Relaxed structures: Pd3Bi with Au on 5 of 24 Pd sites

The cell and atoms relaxed within their starting symmetry. The learned potential PET-MAD chose the sites of any additives.

The crystal (Au5Bi8Pd19), relaxed in r2SCAN:
{"group": "C2", "cell": {"a": 12.789, "b": 9.54, "c": 11.373, "beta": 124.08}, "sites": [["Au", "2b", 0, 0.6582, 0.5], ["Au", "4c", 0.1218, 0.8708, 0.2455], ["Au", "4c", 0.2406, 0.5994, 0.9978], ["Bi", "2a", 0, 0.1027, 0], ["Bi", "2a", 0, 0.5911, 0], ["Bi", "4c", 0.1103, 0.3661, 0.7383], ["Bi", "4c", 0.1342, 0.8708, 0.7474], ["Bi", "4c", 0.2365, 0.1654, 0.488], ["Pd", "2b", 0, 0.168, 0.5], ["Pd", "4c", 0.0079, 0.6223, 0.256], ["Pd", "4c", 0.0093, 0.1113, 0.759], ["Pd", "4c", 0.119, 0.9164, 0.4929], ["Pd", "4c", 0.1236, 0.3401, 0.9965], ["Pd", "4c", 0.128, 0.3665, 0.2526], ["Pd", "4c", 0.1288, 0.8519, 0.0008], ["Pd", "4c", 0.1348, 0.423, 0.5056], ["Pd", "4c", 0.2479, 0.6235, 0.2534], ["Pd", "4c", 0.2499, 0.6123, 0.7569]]}
